Relaxed point defects in La2MgGeO6 (R-3)

Each is one defect in a periodic cell, named by the atoms that it adds and removes. Nearby atoms may have rearranged, and its site needn't be the most stable one. Unless it was free, the lattice is the bulk crystal's, which may come from another functional.

One O vacancy (Ge7La14Mg7O41, charge +2), loosely relaxed in r2SCAN:
69
Lattice="2.7603 7.9683 -4.4447 8.2809 1.5937 4.4447 5.5206 -6.3747 -4.4447" pbc="T T T"
O 9.901 -1.052 -5.62
O 7.036 -0.483 -5.613
La 8.377 1.493 -5.558
O 10.758 1.5 -5.556
O 5.294 1.598 -5.615
O 9.641 4.258 -5.536
Mg 8.3 -1.597 -4.458
Mg 5.404 3.186 -4.371
Mg 11.035 3.18 -4.446
Mg 16.537 3.189 -4.43
O 6.927 2.187 -3.505
La 5.535 0.106 -3.396
O 8.641 0.085 -3.352
O 14.947 2.555 -3.384
La 13.752 4.71 -3.425
O 5.91 4.863 -3.412
O 11.331 4.878 -3.363
La 8.291 -4.808 -3.345
O 9.541 -2.707 -3.301
O 6.674 -2.094 -3.347
La 11.069 0.023 -3.346
O 14.076 0.017 -3.262
O 12.324 2.106 -3.264
O 3.92 2.613 -3.282
La 2.733 4.792 -3.334
O 4.048 6.879 -3.29
O 6.683 7.451 -3.297
O 9.535 2.643 -3.228
La 8.371 4.809 -3.243
O 5.648 -4.772 -3.072
O 3.96 -2.783 -3.118
Ge 5.602 -3.074 -2.294
Ge 8.3 1.606 -2.257
Ge 11.037 -3.189 -2.236
Ge 2.742 1.603 -2.201
Ge 13.817 1.6 -2.226
Ge 5.557 6.355 -2.249
Ge 11.077 6.379 -2.231
O 7.026 0.553 -1.289
La 13.801 -1.588 -1.211
O 7.04 5.865 -1.18
O 12.597 5.858 -1.191
O 9.866 -4.228 -1.142
O 12.522 -3.681 -1.15
O 10.748 -1.662 -1.127
La 2.696 -1.538 -1.108
La 8.32 -1.543 -1.089
O 1.558 0.633 -1.065
O 12.668 0.602 -1.06
O 4.214 1.103 -1.115
O 9.719 1.06 -1.11
O 2.421 3.146 -1.149
O 7.936 3.09 -1.138
La 11.036 3.145 -1.125
La 5.511 3.179 -1.055
O 9.903 5.327 -1.146
O 10.783 7.878 -1.119
La 8.302 7.964 -1.139
O 5.128 -1.807 -1.029
Mg 5.506 -0.013 -0.02
Mg 11.054 -0.006 0.036
Mg 8.282 4.763 -0.014
O 6.819 -1.047 1.144
O 9.441 -0.547 1.117
La 8.274 1.587 1.096
O 5.838 1.666 1.115
O 9.545 3.67 1.143
O 6.675 4.229 1.126
O 11.348 1.66 1.174

One O vacancy (Ge7La14Mg7O41, charge +1, atomic moments summing to 0.5 μB), loosely relaxed in r2SCAN:
69
Lattice="2.7603 7.9683 -4.4447 8.2809 1.5937 4.4447 5.5206 -6.3747 -4.4447" pbc="T T T"
O 9.899 -1.071 -5.616
O 7.028 -0.474 -5.593
O 10.717 1.497 -5.55
O 5.258 1.577 -5.606
La 8.317 1.561 -5.562
O 9.746 4.275 -5.566
Mg 8.285 -1.601 -4.449
Mg 5.449 3.183 -4.395
Mg 11.045 3.177 -4.443
O 6.873 2.134 -3.427
La 13.771 4.74 -3.402
O 5.901 4.868 -3.39
La 8.267 -4.786 -3.336
O 9.541 -2.707 -3.299
O 6.653 -2.149 -3.314
La 5.532 0.029 -3.35
La 11.053 0.008 -3.348
O 14.102 0.041 -3.279
O 8.624 0.077 -3.339
O 12.318 2.092 -3.278
O 3.921 2.64 -3.285
O 9.493 2.649 -3.265
O 14.958 2.593 -3.345
La 2.741 4.787 -3.326
La 8.34 4.805 -3.278
O 11.348 4.87 -3.344
O 4.043 6.862 -3.295
O 6.68 7.457 -3.286
O 5.772 -4.765 -3.225
O 3.983 -2.74 -3.234
Ge 5.527 -3.169 -2.221
Ge 11.038 -3.188 -2.233
Ge 2.749 1.6 -2.213
Ge 8.293 1.604 -2.246
Ge 13.81 1.598 -2.221
Ge 5.542 6.366 -2.238
Ge 11.068 6.379 -2.228
O 7.064 0.558 -1.23
O 7.03 5.875 -1.166
O 12.588 5.87 -1.184
O 9.885 -4.239 -1.136
O 12.525 -3.679 -1.149
O 5.175 -1.697 -1.083
O 10.724 -1.666 -1.132
La 2.735 -1.555 -1.11
La 8.283 -1.574 -1.106
La 13.79 -1.592 -1.132
O 1.575 0.581 -1.117
O 12.66 0.583 -1.088
O 4.224 1.112 -1.125
O 9.743 1.087 -1.127
O 2.413 3.131 -1.139
O 7.944 3.105 -1.137
La 5.52 3.18 -1.074
La 11.042 3.162 -1.113
O 9.9 5.325 -1.145
O 10.754 7.876 -1.115
La 8.295 7.965 -1.125
Mg 5.51 0.007 -0.002
Mg 11.04 -0.001 0.014
Mg 8.283 4.773 -0.001
Mg 11.031 9.552 0.001
O 6.807 -1.068 1.15
O 9.436 -0.537 1.127
La 8.282 1.598 1.099
O 5.849 1.672 1.117
O 11.366 1.667 1.149
O 9.556 3.671 1.133
O 6.673 4.236 1.13

One La vacancy (Ge7La13Mg7O42, charge -3), loosely relaxed in r2SCAN:
69
Lattice="2.7603 7.9683 -4.4447 8.2809 1.5937 4.4447 5.5206 -6.3747 -4.4447" pbc="T T T"
Mg 8.283 1.593 -8.827
O 9.9 -1.055 -5.586
O 6.884 -0.666 -5.61
O 5.173 1.515 -5.587
O 10.932 1.52 -5.621
O 7.02 3.929 -5.617
O 9.763 4.321 -5.581
Mg 8.287 -1.529 -4.466
Mg 5.575 3.148 -4.467
Mg 10.981 3.158 -4.467
O 5.855 -4.616 -3.433
O 4.066 -2.674 -3.384
La 5.598 0.012 -3.394
La 10.993 0.058 -3.398
O 14.089 0.072 -3.378
O 14.875 2.591 -3.433
La 8.258 4.704 -3.393
O 4.122 6.799 -3.437
O 6.696 7.377 -3.382
La 8.238 -4.816 -3.299
O 9.538 -2.73 -3.311
O 6.715 -2.124 -3.296
O 12.288 2.092 -3.304
O 3.914 2.664 -3.308
La 2.759 4.831 -3.3
O 5.85 4.808 -3.297
O 11.397 4.838 -3.306
La 13.85 4.757 -3.301
O 8.593 -0.005 -3.16
O 6.744 2.119 -3.164
O 9.512 2.656 -3.16
Ge 5.524 -3.196 -2.239
Ge 11.032 -3.176 -2.217
Ge 2.775 1.596 -2.218
Ge 8.281 1.593 -2.203
Ge 13.806 1.599 -2.239
Ge 5.513 6.375 -2.239
Ge 11.037 6.358 -2.217
O 12.537 -3.648 -1.154
O 5.237 -1.603 -1.204
O 1.615 0.526 -1.157
O 12.565 0.557 -1.208
O 7.033 5.827 -1.199
O 10.689 7.901 -1.158
O 9.874 -4.216 -1.131
O 10.691 -1.657 -1.135
La 2.804 -1.637 -1.101
La 8.269 -1.582 -1.116
La 13.815 -1.538 -1.098
O 7.131 0.562 -1.069
O 4.257 1.131 -1.129
O 9.744 1.116 -1.062
O 2.45 3.119 -1.133
O 7.958 3.103 -1.07
La 5.537 3.192 -1.117
La 11.032 3.172 -1.115
O 9.891 5.311 -1.13
O 12.515 5.88 -1.127
La 8.22 7.952 -1.099
Mg 5.527 -0.003 -0.008
Mg 11.04 0.005 -0.008
Mg 8.277 4.775 -0.009
O 6.789 -1.165 1.124
La 8.282 1.593 1.132
O 11.418 1.676 1.128
O 6.642 4.264 1.126
O 9.451 -0.546 1.159
O 5.847 1.649 1.159
O 9.55 3.672 1.156

One Mg vacancy (Ge7La14Mg6O42, charge -2), loosely relaxed in r2SCAN:
69
Lattice="2.7603 7.9683 -4.4447 8.2809 1.5937 4.4447 5.5206 -6.3747 -4.4447" pbc="T T T"
La 8.279 1.601 -5.739
O 7.029 -0.482 -5.587
O 10.705 1.553 -5.592
O 7.106 3.72 -5.591
O 9.926 -1.043 -5.53
O 5.169 1.489 -5.528
O 9.741 4.344 -5.523
Mg 8.283 -1.591 -4.447
Mg 5.522 3.187 -4.446
Mg 11.039 3.191 -4.447
La 8.188 -4.843 -3.392
La 13.911 4.736 -3.39
La 2.754 4.895 -3.394
O 5.836 -4.634 -3.272
O 9.514 -2.759 -3.317
O 4.029 -2.7 -3.328
O 6.691 -2.094 -3.267
La 5.533 0.009 -3.343
La 11.03 0.008 -3.344
O 8.614 0.059 -3.298
O 14.132 0.058 -3.324
O 6.789 2.076 -3.303
O 12.276 2.062 -3.273
O 9.449 2.647 -3.297
O 14.903 2.588 -3.271
O 3.899 2.706 -3.311
O 5.884 4.819 -3.269
La 8.285 4.766 -3.338
O 11.441 4.837 -3.313
O 4.115 6.833 -3.276
O 6.69 7.427 -3.323
Ge 10.999 -3.184 -2.25
Ge 5.501 -3.147 -2.201
Ge 2.784 1.633 -2.25
Ge 8.282 1.596 -2.226
Ge 13.779 1.559 -2.199
Ge 11.062 6.337 -2.249
Ge 5.565 6.374 -2.199
O 12.45 -3.641 -1.175
O 10.678 -1.628 -1.182
O 7.111 0.544 -1.158
O 1.66 0.6 -1.18
O 4.287 1.129 -1.176
O 9.773 1.111 -1.151
O 7.95 3.132 -1.155
O 9.872 5.285 -1.182
O 10.727 7.825 -1.179
O 9.874 -4.235 -1.124
La 13.808 -1.7 -1.053
O 5.125 -1.647 -1.135
La 8.274 -1.574 -1.11
La 2.661 -1.548 -1.059
O 12.663 0.486 -1.138
O 2.43 3.13 -1.123
La 5.537 3.187 -1.108
La 11.026 3.178 -1.109
O 7.048 5.949 -1.131
O 12.532 5.892 -1.119
La 8.37 8.031 -1.057
Mg 5.524 0 -0.002
Mg 11.041 0.005 -0.002
Mg 8.279 4.78 -0.003
O 6.824 -1.153 1.073
O 9.459 -0.529 1.143
O 5.857 1.637 1.142
O 11.392 1.704 1.078
O 9.533 3.673 1.139
O 6.635 4.233 1.08
La 8.281 1.591 1.291

One Mg vacancy (Ge7La14Mg6O42, charge -1, atomic moments summing to 0.9 μB), loosely relaxed in r2SCAN:
69
Lattice="2.7603 7.9683 -4.4447 8.2809 1.5937 4.4447 5.5206 -6.3747 -4.4447" pbc="T T T"
La 8.278 1.604 -5.73
O 7.029 -0.482 -5.596
O 10.707 1.555 -5.598
O 7.099 3.725 -5.595
O 9.921 -1.037 -5.536
O 5.173 1.488 -5.53
O 9.738 4.342 -5.524
Mg 8.282 -1.587 -4.449
Mg 5.521 3.185 -4.446
Mg 11.037 3.191 -4.446
La 8.2 -4.836 -3.392
La 13.903 4.74 -3.384
La 2.746 4.888 -3.399
O 5.837 -4.638 -3.272
O 4.036 -2.701 -3.334
O 9.523 -2.75 -3.322
O 6.695 -2.101 -3.27
La 5.536 0.01 -3.337
La 11.028 0.017 -3.336
O 8.608 0.059 -3.298
O 14.125 0.058 -3.324
O 6.791 2.082 -3.3
O 12.279 2.064 -3.276
O 9.449 2.644 -3.298
O 14.909 2.589 -3.271
O 3.9 2.7 -3.312
O 5.874 4.821 -3.268
La 8.286 4.765 -3.339
O 11.434 4.836 -3.31
O 4.11 6.825 -3.28
O 6.694 7.421 -3.321
Ge 10.997 -3.188 -2.251
Ge 5.502 -3.148 -2.2
Ge 2.785 1.631 -2.249
Ge 8.282 1.596 -2.225
Ge 13.778 1.56 -2.201
Ge 11.061 6.338 -2.25
Ge 5.566 6.378 -2.199
O 12.454 -3.634 -1.171
O 10.688 -1.63 -1.182
O 7.112 0.547 -1.155
O 1.655 0.599 -1.179
O 4.284 1.127 -1.174
O 9.772 1.105 -1.153
O 7.955 3.132 -1.153
O 9.868 5.292 -1.179
O 10.723 7.829 -1.178
O 9.869 -4.228 -1.127
La 2.666 -1.55 -1.066
O 5.131 -1.646 -1.138
La 8.273 -1.572 -1.108
O 12.663 0.49 -1.137
O 2.438 3.131 -1.124
La 5.537 3.177 -1.115
La 11.024 3.177 -1.113
O 7.039 5.94 -1.125
O 12.526 5.892 -1.115
La 8.356 8.026 -1.058
La 13.818 -1.696 -1.05
Mg 5.526 0 -0.003
Mg 11.042 0.005 -0.003
Mg 8.28 4.777 -0.001
O 6.827 -1.151 1.073
O 9.466 -0.534 1.148
O 5.856 1.635 1.149
O 11.39 1.703 1.08
O 9.534 3.673 1.146
O 6.641 4.228 1.087
La 8.285 1.587 1.281

One Ge vacancy (Ge6La14Mg7O42, charge -4), loosely relaxed in r2SCAN:
69
Lattice="2.7603 7.9683 -4.4447 8.2809 1.5937 4.4447 5.5206 -6.3747 -4.4447" pbc="T T T"
O 7.008 -0.446 -5.576
O 10.682 1.517 -5.584
O 7.146 3.714 -5.582
La 8.28 1.593 -5.127
Mg 8.303 -1.659 -4.498
Mg 5.452 3.199 -4.499
Mg 11.085 3.239 -4.498
Mg 2.76 7.968 -4.444
O 5.843 -4.679 -3.359
O 8.617 -0.113 -3.372
O 6.638 2.154 -3.376
O 14.932 2.615 -3.36
O 9.59 2.735 -3.373
O 4.07 6.839 -3.364
La 8.247 -4.774 -3.335
O 4.007 -2.759 -3.292
O 9.549 -2.76 -3.304
O 6.646 -2.128 -3.331
O 14.186 0.064 -3.285
O 12.322 2.033 -3.337
O 3.881 2.671 -3.299
La 13.809 4.744 -3.334
La 2.783 4.806 -3.336
O 5.878 4.868 -3.329
O 11.415 4.864 -3.298
O 6.652 7.468 -3.289
O 12.196 -2.076 -3.223
O 3.15 0.034 -3.219
La 5.647 0.1 -3.23
La 10.891 0.058 -3.229
La 8.303 4.62 -3.231
O 9.5 6.814 -3.226
Ge 5.52 -3.197 -2.214
Ge 11.048 -3.193 -2.227
Ge 2.752 1.589 -2.227
Ge 13.808 1.598 -2.215
Ge 5.512 6.379 -2.215
Ge 11.041 6.383 -2.227
O 9.91 -4.283 -1.152
O 7.062 -3.626 -1.218
La 8.262 -1.428 -1.214
O 2.372 3.122 -1.155
La 5.674 3.121 -1.217
La 10.907 3.086 -1.218
O 13.408 3.153 -1.225
O 4.365 5.259 -1.222
O 12.49 -3.654 -1.078
O 5.145 -1.679 -1.142
O 10.686 -1.682 -1.113
La 2.748 -1.557 -1.108
La 13.776 -1.619 -1.106
O 6.969 0.454 -1.07
O 12.679 0.517 -1.141
O 1.627 0.571 -1.084
O 9.922 1.03 -1.067
O 4.237 1.15 -1.106
O 7.948 3.299 -1.072
O 9.914 5.316 -1.112
O 7.011 5.945 -1.137
O 12.554 5.946 -1.149
O 10.718 7.866 -1.084
La 8.316 7.961 -1.108
Mg 5.476 -0.052 0.056
Mg 11.107 -0.013 0.056
Mg 8.258 4.845 0.056
La 8.28 1.592 0.688
O 9.415 -0.527 1.141
O 5.878 1.668 1.144
O 9.554 3.633 1.133

One Ge vacancy (Ge6La14Mg7O42, charge -3, atomic moments summing to 0.9 μB), loosely relaxed in r2SCAN:
69
Lattice="2.7603 7.9683 -4.4447 8.2809 1.5937 4.4447 5.5206 -6.3747 -4.4447" pbc="T T T"
Mg 8.281 1.594 -8.888
O 7.003 -0.454 -5.559
O 10.684 1.516 -5.565
O 7.144 3.715 -5.562
O 9.811 4.324 -5.639
La 8.28 1.589 -5.145
Mg 8.293 -1.663 -4.49
Mg 5.456 3.21 -4.49
Mg 11.093 3.233 -4.49
O 5.834 -4.679 -3.355
O 8.627 -0.1 -3.357
O 6.65 2.142 -3.355
O 14.938 2.605 -3.357
O 9.575 2.735 -3.353
O 4.076 6.847 -3.361
La 8.241 -4.78 -3.336
O 4.011 -2.753 -3.286
O 9.554 -2.753 -3.311
O 6.659 -2.139 -3.312
O 14.18 0.065 -3.281
O 12.325 2.055 -3.315
O 3.888 2.661 -3.307
La 13.824 4.742 -3.335
La 2.785 4.811 -3.336
O 5.862 4.859 -3.31
O 11.412 4.867 -3.307
O 6.653 7.462 -3.283
O 3.128 0.035 -3.244
La 5.632 0.068 -3.228
La 10.925 0.058 -3.235
La 8.288 4.65 -3.23
Ge 5.516 -3.201 -2.208
Ge 11.05 -3.198 -2.233
Ge 2.746 1.59 -2.233
Ge 13.813 1.597 -2.209
Ge 5.511 6.383 -2.209
Ge 11.045 6.388 -2.235
O 9.907 -4.275 -1.158
La 8.267 -1.455 -1.215
O 2.38 3.12 -1.16
La 5.64 3.128 -1.214
La 10.926 3.114 -1.217
O 13.431 3.152 -1.199
O 4.355 5.277 -1.2
O 12.549 5.939 -1.155
O 12.485 -3.661 -1.082
O 5.15 -1.681 -1.133
O 10.698 -1.672 -1.134
La 2.741 -1.556 -1.106
La 13.777 -1.626 -1.103
O 6.982 0.456 -1.088
O 12.673 0.525 -1.134
O 1.622 0.578 -1.088
O 9.907 1.041 -1.087
O 4.235 1.13 -1.128
O 7.939 3.284 -1.086
O 9.902 5.326 -1.13
O 7.005 5.939 -1.129
O 10.727 7.866 -1.087
La 8.317 7.965 -1.107
Mg 5.467 -0.046 0.048
Mg 11.105 -0.024 0.048
Mg 8.269 4.848 0.047
La 8.279 1.596 0.706
O 9.418 -0.529 1.121
O 5.875 1.67 1.122
O 9.557 3.64 1.116
O 6.751 -1.136 1.198
O 6.686 4.282 1.201

One interstitial O atom (Ge7La14Mg7O43, charge -2), loosely relaxed in r2SCAN:
71
Lattice="2.7603 7.9683 -4.4447 8.2809 1.5937 4.4447 5.5206 -6.3747 -4.4447" pbc="T T T"
O 7.036 -0.434 -5.704
O 9.891 -1.034 -5.598
La 8.274 1.621 -5.568
O 7.158 3.745 -5.539
O 5.359 1.488 -5.414
O 10.911 1.464 -5.429
Mg 8.259 -1.565 -4.494
Mg 5.504 3.224 -4.457
Mg 11.008 3.25 -4.438
O 13.3 0.611 -3.78
O 5.638 5.008 -3.524
O 11.148 5.058 -3.537
O 5.734 -4.666 -3.386
La 8.254 -4.749 -3.362
O 6.64 -2.11 -3.352
La 5.582 0.075 -3.387
O 8.439 0.191 -3.426
O 9.36 2.697 -3.37
O 14.907 2.693 -3.359
La 13.699 4.777 -3.363
La 11.042 0.117 -3.343
O 3.869 2.675 -3.334
La 8.246 4.831 -3.342
La 2.838 4.888 -3.342
O 6.662 7.485 -3.336
O 3.973 -2.654 -3.188
O 9.486 -2.502 -3.166
O 6.719 2.283 -3.136
O 4.001 7.13 -3.106
O 12.177 2.613 -2.969
Ge 13.73 1.677 -2.27
Ge 5.513 -3.187 -2.24
Ge 11.026 -3.128 -2.248
Ge 2.801 1.541 -2.229
Ge 8.27 1.648 -2.226
Ge 5.521 6.412 -2.245
Ge 11.017 6.411 -2.25
O 7.027 5.655 -1.426
O 12.548 5.729 -1.354
O 7.061 -3.769 -1.32
O 12.54 -3.813 -1.311
O 4.364 1.022 -1.302
O 9.814 1.03 -1.281
La 2.783 -1.616 -1.188
La 8.289 -1.584 -1.155
O 12.655 0.553 -1.199
O 9.871 5.36 -1.171
La 8.264 8.039 -1.233
O 9.874 -4.19 -1.147
O 5.307 -1.721 -1.053
La 13.813 -1.617 -1.086
O 1.686 0.492 -1.087
O 7.155 0.545 -1.133
La 5.535 3.222 -1.107
O 10.815 -1.715 -1.023
O 2.623 2.956 -0.955
O 8.046 3.081 -1.039
La 11.03 3.222 -1.002
O 10.874 7.859 -1.048
Mg 13.799 -4.758 -0.017
Mg 5.506 0.024 -0.047
Mg 11.073 0.011 -0.019
Mg 8.312 4.886 0.079
O 5.661 1.801 0.979
O 9.435 -0.495 1.115
La 8.194 1.55 1.068
O 11.485 1.6 1.114
O 9.615 3.283 1.061
O 6.63 4.303 1.108
O 6.734 -0.898 1.255
O 9.305 5.553 1.65

One interstitial O atom (Ge7La14Mg7O43, charge -1, atomic moments summing to 0.9 μB), loosely relaxed in r2SCAN:
71
Lattice="2.7603 7.9683 -4.4447 8.2809 1.5937 4.4447 5.5206 -6.3747 -4.4447" pbc="T T T"
O 7.047 -0.482 -5.762
O 9.817 4.196 -5.758
O 9.893 -1.045 -5.614
La 8.281 1.623 -5.563
O 7.154 3.744 -5.553
O 5.347 1.485 -5.392
O 10.92 1.452 -5.408
Mg 8.253 -1.565 -4.501
Mg 5.514 3.224 -4.452
Mg 11.016 3.247 -4.438
O 13.467 0.576 -3.69
O 5.644 5.009 -3.512
O 11.176 5.052 -3.538
La 8.253 -4.744 -3.382
O 5.747 -4.644 -3.404
La 5.568 0.074 -3.355
O 8.464 0.188 -3.443
O 9.368 2.704 -3.357
La 8.258 4.836 -3.36
La 13.698 4.797 -3.364
La 2.88 4.897 -3.352
O 6.638 -2.096 -3.344
La 11.054 0.112 -3.323
O 3.876 2.693 -3.316
O 14.91 2.752 -3.324
O 6.666 7.493 -3.322
O 3.985 -2.645 -3.207
O 9.479 -2.537 -3.192
O 6.725 2.273 -3.142
O 4.004 7.119 -3.106
O 12.181 2.542 -2.989
Ge 11.024 -3.136 -2.257
Ge 5.516 -3.181 -2.233
Ge 2.785 1.555 -2.221
Ge 8.271 1.637 -2.236
Ge 13.752 1.713 -2.229
Ge 5.535 6.417 -2.234
Ge 11.015 6.404 -2.247
O 7.046 5.683 -1.406
O 12.545 -3.792 -1.302
O 9.812 1.031 -1.277
O 4.331 1.054 -1.264
O 12.54 5.739 -1.326
La 2.785 -1.605 -1.187
La 8.293 -1.593 -1.163
O 7.151 0.527 -1.152
O 12.667 0.555 -1.173
O 9.866 5.326 -1.206
La 8.277 8.039 -1.233
O 9.884 -4.199 -1.149
O 5.297 -1.711 -1.054
O 1.675 0.486 -1.089
La 5.538 3.211 -1.101
O 10.819 -1.704 -1.041
La 13.754 -1.622 -1.035
O 2.517 3.001 -1.016
O 8.032 3.053 -1.034
La 11.037 3.222 -1.01
O 10.856 7.843 -1.019
Mg 13.794 -4.754 -0.009
Mg 5.507 0.029 -0.041
Mg 11.062 0.025 -0.012
Mg 8.271 4.794 -0.022
O 5.695 1.782 0.994
O 9.44 -0.488 1.139
La 8.203 1.559 1.075
O 11.46 1.63 1.114
O 9.604 3.36 1.091
O 6.614 4.305 1.094
O 6.743 -0.893 1.256
O 9.178 5.52 1.505

One interstitial La atom (Ge7La15Mg7O42, charge +3), loosely relaxed in r2SCAN:
71
Lattice="2.7603 7.9683 -4.4447 8.2809 1.5937 4.4447 5.5206 -6.3747 -4.4447" pbc="T T T"
O 10.7 1.762 -5.888
La 8 1.803 -5.781
O 5.326 1.698 -5.747
O 9.741 -0.895 -5.648
O 7.042 -0.375 -5.573
O 7.105 3.964 -5.477
La 5.857 -3.444 -5.285
Mg 8.265 -1.602 -4.455
Mg 11.039 3.362 -4.487
Mg 2.798 7.908 -4.458
Mg 5.508 3.236 -4.421
La 10.192 0.654 -4.023
O 9.281 2.602 -3.593
O 6.765 -2.319 -3.408
O 3.94 2.487 -3.442
O 14.958 2.535 -3.425
La 8.297 4.842 -3.374
La 13.775 4.871 -3.363
O 4.11 6.805 -3.446
O 6.778 7.222 -3.36
La 8.435 -4.795 -3.342
O 4.097 -2.701 -3.305
O 9.701 -2.631 -3.285
La 5.561 0.003 -3.309
O 12.271 1.905 -3.28
La 2.827 4.748 -3.331
O 5.794 -4.78 -3.19
O 6.705 2.118 -3.222
O 14.179 -0.073 -3.117
O 8.205 -0.014 -3.143
O 5.82 4.731 -3.129
O 11.323 4.727 -3.112
La 12.072 -0.596 -2.604
Ge 5.531 6.358 -2.312
Ge 11.06 -3.344 -2.16
Ge 5.559 -3.106 -2.194
Ge 2.837 1.583 -2.232
Ge 8.187 1.675 -2.168
Ge 13.87 1.668 -2.187
Ge 11.071 6.391 -2.216
O 9.87 1.088 -1.364
O 5.334 -1.48 -1.296
O 8.182 3.304 -1.346
O 10.803 8.017 -1.296
O 2.657 3.207 -1.227
O 12.573 -3.705 -1.093
O 7.022 -3.521 -1.099
O 10.861 -1.712 -1.073
La 2.805 -1.561 -1.116
La 8.3 -1.478 -1.092
O 4.303 1.148 -1.109
La 5.554 3.239 -1.109
La 11.089 3.231 -1.09
O 12.547 5.967 -1.099
La 8.323 7.926 -1.073
O 9.899 -4.162 -0.983
O 1.642 0.762 -0.98
O 9.887 5.524 -1.043
O 12.771 0.716 -0.897
O 7.181 0.823 -0.881
O 6.827 5.951 -0.894
Mg 5.569 0.008 0.015
Mg 8.439 4.704 -0.046
Mg 11.056 0.038 0.097
O 9.479 -0.687 1.031
O 6.881 3.742 1.005
O 6.872 -1.148 1.072
O 9.626 3.628 1.146
La 8.271 1.585 1.196
O 11.281 1.551 1.305
O 5.678 1.441 1.373

One interstitial La atom (Ge7La15Mg7O42, charge +2, atomic moments summing to 0.8 μB), loosely relaxed in r2SCAN:
71
Lattice="2.7603 7.9683 -4.4447 8.2809 1.5937 4.4447 5.5206 -6.3747 -4.4447" pbc="T T T"
O 10.734 1.75 -5.906
La 8.016 1.826 -5.762
O 9.736 -0.955 -5.713
O 5.34 1.708 -5.749
O 7.057 -0.373 -5.568
O 7.104 3.997 -5.469
O 9.78 4.435 -5.533
La 5.858 -3.428 -5.307
Mg 8.259 -1.61 -4.459
Mg 11.043 3.333 -4.47
Mg 2.801 7.913 -4.457
Mg 5.51 3.237 -4.425
La 10.158 0.605 -4.056
O 9.293 2.619 -3.552
O 3.939 2.483 -3.458
O 4.125 6.792 -3.479
O 6.768 -2.317 -3.404
O 14.973 2.543 -3.417
La 8.308 4.828 -3.359
La 13.787 4.855 -3.369
O 6.786 7.207 -3.383
La 8.414 -4.794 -3.343
O 4.095 -2.697 -3.302
O 9.69 -2.625 -3.285
La 5.567 0.011 -3.308
O 12.287 1.933 -3.276
La 2.829 4.754 -3.337
O 5.798 -4.774 -3.194
O 6.712 2.127 -3.217
O 14.212 -0.051 -3.127
O 8.167 -0.033 -3.1
O 5.841 4.729 -3.149
O 11.338 4.737 -3.123
La 12.051 -0.55 -2.59
Ge 5.534 6.353 -2.332
Ge 11.057 -3.333 -2.159
Ge 5.566 -3.105 -2.198
Ge 2.838 1.584 -2.237
Ge 8.194 1.674 -2.16
Ge 13.884 1.671 -2.185
Ge 11.066 6.391 -2.213
O 5.355 -1.474 -1.302
O 9.865 1.072 -1.349
O 8.175 3.302 -1.328
O 10.779 8.009 -1.285
O 2.667 3.208 -1.244
O 12.564 -3.71 -1.091
La 2.817 -1.566 -1.13
La 8.298 -1.488 -1.08
O 4.301 1.143 -1.111
La 5.556 3.239 -1.115
La 11.084 3.213 -1.11
O 9.883 5.503 -1.054
O 12.54 5.969 -1.093
O 9.893 -4.167 -0.987
O 10.823 -1.731 -1.042
O 1.64 0.754 -0.993
La 8.304 7.93 -1.047
O 7.179 0.84 -0.86
O 12.776 0.762 -0.876
O 6.829 5.941 -0.918
Mg 5.57 0.009 0.017
Mg 8.421 4.714 -0.032
Mg 11.053 0.038 0.105
O 6.853 3.736 0.998
O 6.868 -1.15 1.073
O 9.476 -0.672 1.052
O 9.63 3.635 1.135
La 8.268 1.596 1.204
O 11.28 1.553 1.308
O 5.66 1.437 1.382

One interstitial Mg atom (Ge7La14Mg8O42, charge +2), loosely relaxed in r2SCAN:
71
Lattice="2.7603 7.9683 -4.4447 8.2809 1.5937 4.4447 5.5206 -6.3747 -4.4447" pbc="T T T"
O 7.098 -0.584 -5.773
O 9.816 4.068 -5.737
O 9.913 -1.071 -5.567
La 8.297 1.597 -5.558
O 5.33 1.467 -5.504
O 7.174 3.693 -5.545
O 10.954 1.293 -5.3
Mg 8.2 -1.627 -4.487
Mg 5.567 -6.338 -4.44
Mg 11.064 3.12 -4.43
Mg 5.521 3.198 -4.448
Mg 12.464 0.469 -4.308
O 5.682 -4.62 -3.454
O 14.129 0.152 -3.47
La 8.242 -4.731 -3.385
O 8.245 0.124 -3.393
O 3.862 2.675 -3.357
O 14.91 2.691 -3.382
La 2.802 4.823 -3.353
O 11.251 4.851 -3.401
O 5.713 4.97 -3.437
O 6.63 -2.151 -3.322
O 12.118 -1.901 -3.349
La 5.51 0.008 -3.339
O 9.368 2.564 -3.312
La 8.273 4.763 -3.346
La 13.818 4.831 -3.332
O 6.646 7.52 -3.311
O 12.252 2.031 -3.16
O 3.971 -2.569 -3.107
O 9.476 -2.506 -3.143
O 6.673 2.251 -3.123
O 4.01 7.081 -3.093
La 10.429 -0.167 -2.991
Ge 5.511 -3.209 -2.225
Ge 11.043 -3.124 -2.244
Ge 2.769 1.595 -2.234
Ge 8.153 1.644 -2.181
Ge 13.85 1.603 -2.215
Ge 11.1 6.339 -2.216
Ge 5.541 6.391 -2.237
O 7.194 5.783 -1.39
La 8.608 8.246 -1.385
O 12.587 -3.781 -1.348
O 4.307 0.994 -1.313
O 12.631 5.77 -1.299
O 9.708 1.006 -1.161
O 9.931 -4.234 -1.142
La 2.792 -1.594 -1.103
La 13.81 -1.608 -1.146
O 1.664 0.529 -1.109
O 7.123 0.532 -1.083
O 12.735 0.518 -1.08
La 5.49 3.194 -1.101
La 11.116 3.161 -1.101
O 10.002 5.286 -1.11
O 5.382 -1.772 -0.988
La 8.147 -1.697 -0.99
O 10.816 -1.707 -1.02
O 2.552 3.042 -1.037
O 8.024 3.072 -1.013
O 10.939 7.854 -1.048
Mg 5.496 0.019 -0.038
Mg 8.394 4.725 -0.033
Mg 11.08 -0.009 0.055
La 8.383 1.592 1.042
O 11.229 1.735 1.015
O 5.748 1.803 1.003
O 9.429 -0.583 1.099
O 6.807 -0.991 1.246
O 9.498 3.762 1.283
